KAlF2Cl2 (P4/mmm)

KAlF2Cl2 was built from KTiF2Cl2 (P4/mmm; itself a constructed crystal) by replacing Ti by Al.

r2SCAN: meta-GGA DFT (our DFT code), gave the structure
HSE06: hybrid DFT (VASP), at the r2SCAN geometry
PBEsol: plane-wave DFT (our DFT code), relaxed for itself
PET-OMat-S: machine-learned potential, relaxed for itself

Computing times, on virtual CPUs of a shared AMD EPYC server
Method | k-points | One run
r2SCAN (our DFT code) | 10×10×5 | 27 s on 1 CPU
PBEsol (our DFT code) | 10×10×5 | 20 s on 1 CPU
r2SCAN+SOC (VASP) | 10×10×5 | not given
r2SCAN+rVV10 (VASP) | 10×10×5 | not given
r2SCAN-L (VASP) | 10×10×5 | not given
HSE06 (VASP) | 5×5×3 | not given
HSE03 (our DFT code) | 10×10×5 | 31 s on 4 CPUs
PET-OMat-S | n/a | under 1 s on 1 CPU
One run is the wall time to compute the 6-atom cell from scratch, at fixed geometry with those k-points, plus any analysis of its bands, orbitals and charges, which differs between methods.

data_KAlF2Cl2
_symmetry_space_group_name_H-M 'P4/mmm'
_symmetry_Int_Tables_number 123
_cell_length_a 3.671
_cell_length_b 3.671
_cell_length_c 8.118
_cell_angle_alpha 90
_cell_angle_beta 90
_cell_angle_gamma 90
loop_
_atom_site_label
_atom_site_fract_x
_atom_site_fract_y
_atom_site_fract_z
F1 0 0.5 0.5
Cl1 0.5 0.5 0.2158
K1 0 0 0
Al1 0.5 0.5 0.5

Al has 2 Cl at 2.31 and 4 F at 1.84 Å.

At 0 K, r2SCAN finds no imaginary vibration at the zone centre.

Property | Method and value
Band gap (eV) | r2SCAN gives 6.01, HSE06 gives 6.72, PBEsol gives 5.10
Formation energy (eV/atom) | r2SCAN gives −2.843, PBEsol gives −2.590
Volume per atom (Å³) | r2SCAN gives 18.24, PBEsol gives 18.13, PET-OMat-S gives 18.89
Bulk modulus (GPa) | PBEsol gives 56, PET-OMat-S gives 51
Harmonic-mean electron mass (m_e) | r2SCAN gives 0.433, PBEsol gives 0.418
Harmonic-mean hole mass (m_e) | r2SCAN gives 1.44, PBEsol gives 1.40
Shear modulus (GPa) | PBEsol gives 35, PET-OMat-S gives 32

In r2SCAN the gap is indirect; the valence edge is mainly Cl p. The hybrid HSE06 in our DFT code has no result, as its electronic state failed the program's own checks.